Relaxed surfaces of NiCoCrNbO6 (R-3)

Miller indices refer to the conventional cell with roughly a = 5.1 Å, c = 27.7 Å. A slab's termination, or an adsorbate's site, needn't be the most stable one. Unless it was free, the lattice is the bulk crystal's, which may come from another functional.

A (0001) slab with CO added as an adsorbate (1 C, 2 Co, 2 Cr, 2 Nb, 2 Ni and 13 O atoms, net moment 8 μB), relaxed in r2SCAN+rVV10 with the first 11 atoms held:
22
Lattice="5.0454 0 0 -2.5227 4.3695 0 0 0 23.6871" pbc="T T F"
Co 0 0 6.736
O 0.843 1.579 7.137
O -1.577 2.85 7.137
O 0.733 4.31 7.137
Nb 2.523 1.456 7.995
Ni 0 2.913 8.488
O 1.717 0.159 9.463
O 4.049 1.408 9.463
O 1.802 2.803 9.463
Cr 0 0 10.396
Cr 2.523 1.456 10.791
O 3.52 0.043 11.723
O 0.801 1.3 11.723
O 3.249 3.026 11.722
Ni 0.001 2.913 12.695
Nb 0.002 0 13.19
O -0.78 1.499 14.027
O 1.616 2.943 14.026
O -0.832 4.297 14.028
Co 2.524 1.457 14.712
C 2.525 1.467 16.554
O 2.519 1.485 17.691

A (0001) slab (2 Co, 2 Cr, 2 Nb, 2 Ni and 12 O atoms, net moment 8 μB), relaxed in r2SCAN+rVV10 with the first 11 atoms held:
20
Lattice="5.0454 0 0 -2.5227 4.3695 0 0 0 23.6871" pbc="T T F"
Co 0 0 6.736
O 0.843 1.579 7.137
O -1.577 2.85 7.137
O 0.733 4.31 7.137
Nb 2.523 1.456 7.995
Ni 0 2.913 8.488
O 1.717 0.159 9.463
O 4.049 1.408 9.463
O 1.802 2.803 9.463
Cr 0 0 10.396
Cr 2.523 1.456 10.791
O 3.519 0.049 11.725
O 0.805 1.297 11.725
O 3.243 3.023 11.725
Ni 0 2.913 12.698
Nb 0 0 13.192
O -0.733 1.515 14.051
O 1.577 2.977 14.051
O -0.844 4.247 14.051
Co 2.523 1.457 14.452

A (0001) slab (2 Co, 2 Cr, 2 Nb, 2 Ni and 12 O atoms, net moment 8 μB), relaxed in HSE06+D4 with the first 11 atoms held:
20
Lattice="5.0454 0 0 -2.5227 4.3695 0 0 0 23.6871" pbc="T T F"
Co 0 0 6.736
O 0.843 1.579 7.137
O -1.577 2.85 7.137
O 0.733 4.31 7.137
Nb 2.523 1.456 7.995
Ni 0 2.913 8.488
O 1.717 0.159 9.463
O 4.049 1.408 9.463
O 1.802 2.803 9.463
Cr 0 0 10.396
Cr 2.523 1.456 10.791
O 3.528 0.066 11.726
O 0.816 1.281 11.726
O 3.225 3.023 11.726
Ni 0 2.913 12.676
Nb 0 0 13.188
O -0.7 1.495 14.048
O 1.578 3.015 14.048
O -0.878 4.228 14.048
Co 2.523 1.456 14.41

A (0001) slab with CO added as an adsorbate (1 C, 2 Co, 2 Cr, 2 Nb, 2 Ni and 13 O atoms, net moment 8 μB), relaxed in HSE06+D4 with the first 11 atoms held:
22
Lattice="5.0454 0 0 -2.5227 4.3695 0 0 0 23.6871" pbc="T T F"
Co 0 0 6.736
O 0.843 1.579 7.137
O -1.577 2.85 7.137
O 0.733 4.31 7.137
Nb 2.523 1.456 7.995
Ni 0 2.913 8.488
O 1.717 0.159 9.463
O 4.049 1.408 9.463
O 1.802 2.803 9.463
Cr 0 0 10.396
Cr 2.523 1.456 10.791
O 3.532 0.053 11.72
O 0.803 1.284 11.72
O 3.233 3.032 11.72
Ni 0 2.913 12.679
Nb 0 0 13.173
O -0.756 1.48 14.029
O 1.619 2.975 14.029
O -0.863 4.284 14.03
Co 2.523 1.457 14.658
C 2.52 1.466 16.573
O 2.516 1.479 17.699
